Relaxed structures: P42/nmc ZrO2(100) on P21/m ZrS3(001)

3 cells of ZrO2(100) on 3 of ZrS3(001), with [011] along [1-10]; the film is strained by +1.1% and −1.1% in the plane and −0.2% along its normal. The learned potential PET-MAD placed the film on the substrate, for up to three pairs of terminations. DFT then relaxed up to 6 Å on each side of the interface, with the rest of the substrate held and the rest of the film rigid, and the same atoms of each slab alone.

The interface (66 O, 54 S and 51 Zr atoms), relaxed in r2SCAN+rVV10:
171
Lattice="3.6367 5.1429 0 -7.2734 5.1429 0 0 0 60.48" pbc="T T F"
S -2.734 1.978 7.897
S 0.903 1.978 7.897
S -6.364 5.057 7.891
S -2.727 5.057 7.891
S 0.91 5.057 7.891
S -2.734 7.121 7.897
Zr -0.911 0.947 9.466
Zr -4.548 6.089 9.466
Zr -0.911 6.089 9.466
S -4.546 3.519 10.379
S -0.909 3.518 10.379
S -4.546 8.661 10.379
S -6.365 6.085 11.331
S -2.728 6.085 11.331
S 0.908 6.085 11.331
Zr -2.727 3.515 12.242
Zr 0.909 3.515 12.242
Zr -2.727 8.658 12.242
S -0.909 2.474 13.802
S -4.546 4.537 13.822
S -0.909 4.537 13.822
S 2.728 4.537 13.822
S -4.546 7.617 13.802
S -0.909 7.617 13.802
S -6.364 6.229 16.841
S -2.727 6.229 16.841
S 0.909 6.229 16.841
S -2.727 3.149 16.861
S 0.909 3.149 16.861
S -2.727 8.292 16.861
Zr -0.909 2.108 18.421
Zr -4.546 7.251 18.421
Zr -0.909 7.251 18.421
S -4.546 4.681 19.318
S -0.909 4.681 19.318
S 2.728 4.681 19.318
S -2.727 2.108 20.291
S 0.909 2.108 20.291
S -2.727 7.251 20.291
Zr -6.364 4.681 21.188
Zr -2.727 4.681 21.188
Zr 0.909 4.681 21.188
S -4.546 3.64 22.748
S -0.909 3.64 22.748
S -4.546 8.783 22.748
S -4.546 5.703 22.768
S -0.909 5.703 22.768
S 2.728 5.703 22.768
S -2.727 2.251 25.788
S 0.909 2.251 25.788
S -2.727 4.315 25.808
S 0.909 4.315 25.808
S -2.727 7.394 25.788
S -2.727 9.458 25.808
Zr -4.546 3.274 27.368
Zr -0.909 3.274 27.368
Zr -4.546 8.417 27.368
S -0.912 0.718 28.267
S -4.544 5.846 28.253
S -0.908 5.832 28.269
S -2.716 3.275 29.246
S 0.898 3.273 29.245
S -2.727 8.416 29.223
Zr -6.345 5.835 30.133
Zr 0.908 5.847 30.126
Zr -2.747 5.855 30.138
S 2.718 4.731 31.571
S -0.902 6.96 31.579
S -4.544 4.815 31.72
S -4.553 6.877 31.717
S -0.859 1.642 31.821
S -0.954 4.905 31.827
O -1.975 2.929 34.529
O 2.889 4.617 34.545
O -5.729 5.447 34.532
O -3.173 6.335 34.496
O 0.351 3.708 34.554
O -0.874 7.161 34.578
Zr -0.303 1.589 34.797
Zr -1.507 4.992 34.799
Zr -2.725 8.422 34.812
Zr -3.285 2.449 36.136
Zr 1.562 4.155 36.129
Zr -4.509 5.867 36.108
O -1.567 1.13 36.349
O 0.897 1.988 36.36
O -5.178 3.72 36.361
O -2.783 4.565 36.359
O -0.314 5.41 36.361
O -3.98 7.965 36.356
O 0.89 3.913 38.134
O -5.169 5.637 38.128
O -0.327 7.352 38.13
Zr -0.017 1.669 38.246
O -1.524 3.066 38.246
O 3.324 4.781 38.243
Zr -1.235 5.097 38.247
O -2.728 6.498 38.268
Zr -2.446 8.527 38.252
O -1.424 1.173 39.952
O 1.006 2.034 39.951
Zr -2.994 2.546 39.951
O -5.056 3.748 39.951
Zr 1.854 4.26 39.951
O -2.637 4.602 39.952
O -0.207 5.462 39.951
Zr -4.207 5.975 39.951
O -3.849 8.03 39.952
Zr 0.028 1.681 41.746
O -1.544 3.053 41.745
O 0.875 3.908 41.745
O 3.305 4.768 41.745
Zr -1.184 5.11 41.746
O -5.186 5.622 41.745
O -2.756 6.482 41.745
O -0.337 7.336 41.745
Zr -2.396 8.539 41.746
O -1.424 1.173 43.54
O 1.006 2.034 43.539
Zr -2.994 2.546 43.539
O -5.056 3.748 43.539
Zr 1.854 4.26 43.539
O -2.637 4.602 43.54
O -0.207 5.462 43.539
Zr -4.207 5.975 43.539
O -3.849 8.03 43.54
Zr 0.028 1.681 45.333
O -1.544 3.053 45.332
O 0.875 3.908 45.332
O 3.305 4.768 45.332
Zr -1.184 5.11 45.333
O -5.186 5.622 45.332
O -2.756 6.482 45.332
O -0.337 7.336 45.332
Zr -2.396 8.539 45.333
O -1.424 1.173 47.127
O 1.006 2.034 47.126
Zr -2.994 2.546 47.126
O -5.056 3.748 47.126
Zr 1.854 4.26 47.126
O -2.637 4.602 47.127
O -0.207 5.462 47.126
Zr -4.207 5.975 47.126
O -3.849 8.03 47.127
Zr -0.022 1.665 48.813
O -1.51 3.07 48.809
O 3.339 4.784 48.809
Zr -1.234 5.094 48.813
O -2.722 6.498 48.809
Zr -2.446 8.523 48.813
O 0.897 3.927 48.957
O -5.164 5.641 48.957
O -0.315 7.356 48.957
O 0.833 1.974 50.726
O -2.835 4.53 50.747
O -0.379 5.402 50.726
O 2.014 6.244 50.747
O -4.047 7.959 50.747
O -1.591 8.831 50.726
Zr -3.345 2.421 50.99
Zr 1.504 4.135 50.99
Zr -4.557 5.849 50.99
Zr -0.358 1.549 52.277
Zr -1.57 4.977 52.277
Zr -2.783 8.406 52.277
O -2.016 2.891 52.598
O 0.275 3.707 52.55
O 2.833 4.605 52.598
O -5.786 5.421 52.55
O -3.228 6.32 52.598
O -0.937 7.135 52.55

The strained slab of P42/nmc ZrO2(100) alone (66 O and 33 Zr atoms), relaxed in r2SCAN+rVV10:
99
Lattice="3.6367 5.1429 0 -7.2734 5.1429 0 0 0 32" pbc="T T F"
O -2.044 2.884 6.958
O 0.254 3.697 7.004
O 2.805 4.598 6.958
O -5.807 5.412 7.004
O -3.256 6.313 6.958
O -0.958 7.125 7.004
Zr -0.373 1.546 7.266
Zr -1.586 4.974 7.266
Zr -2.798 8.403 7.266
Zr -3.36 2.419 8.558
Zr 1.489 4.133 8.559
Zr -4.572 5.848 8.559
O 0.832 1.973 8.811
O -2.838 4.532 8.807
O -0.38 5.401 8.81
O 2.011 6.246 8.807
O -4.05 7.961 8.808
O -1.592 8.83 8.81
O 0.864 3.913 10.584
O -5.198 5.627 10.584
O -0.349 7.342 10.584
Zr -0.05 1.66 10.716
O -1.545 3.06 10.723
O 3.303 4.774 10.723
Zr -1.262 5.088 10.716
O -2.758 6.488 10.723
Zr -2.474 8.517 10.716
O -1.45 1.166 12.413
O 0.98 2.026 12.412
Zr -3.02 2.538 12.412
O -5.081 3.74 12.412
Zr 1.829 4.253 12.412
O -2.662 4.594 12.413
O -0.232 5.455 12.412
Zr -4.232 5.967 12.412
O -3.874 8.023 12.413
Zr 0.003 1.674 14.207
O -1.569 3.046 14.206
O 0.85 3.9 14.206
O 3.28 4.76 14.206
Zr -1.21 5.103 14.207
O -5.212 5.615 14.206
O -2.781 6.474 14.206
O -0.363 7.329 14.206
Zr -2.422 8.531 14.207
O -1.45 1.166 16
O 0.98 2.026 15.999
Zr -3.02 2.538 16
O -5.081 3.74 15.999
Zr 1.829 4.253 16
O -2.662 4.594 16
O -0.232 5.455 15.999
Zr -4.232 5.967 16
O -3.874 8.023 16
Zr 0.003 1.674 17.794
O -1.569 3.046 17.793
O 0.85 3.9 17.793
O 3.28 4.76 17.793
Zr -1.21 5.103 17.794
O -5.212 5.615 17.793
O -2.781 6.474 17.793
O -0.363 7.329 17.793
Zr -2.422 8.531 17.794
O -1.45 1.166 19.588
O 0.98 2.026 19.587
Zr -3.02 2.538 19.587
O -5.081 3.74 19.587
Zr 1.829 4.253 19.587
O -2.662 4.594 19.588
O -0.232 5.455 19.587
Zr -4.232 5.967 19.587
O -3.874 8.023 19.588
Zr -0.047 1.658 21.274
O -1.536 3.062 21.27
O 3.313 4.776 21.27
Zr -1.26 5.087 21.274
O -2.748 6.491 21.27
Zr -2.472 8.515 21.274
O 0.871 3.919 21.418
O -5.19 5.634 21.418
O -0.341 7.348 21.418
O 0.808 1.966 23.187
O -2.86 4.523 23.208
O -0.405 5.395 23.187
O 1.989 6.237 23.208
O -4.073 7.951 23.208
O -1.617 8.823 23.187
Zr -3.371 2.413 23.451
Zr 1.478 4.128 23.451
Zr -4.583 5.842 23.451
Zr -0.384 1.541 24.738
Zr -1.596 4.97 24.738
Zr -2.808 8.398 24.738
O 0.25 3.699 25.011
O -5.811 5.413 25.011
O -0.962 7.128 25.011
O -2.041 2.884 25.059
O 2.808 4.598 25.059
O -3.254 6.312 25.059
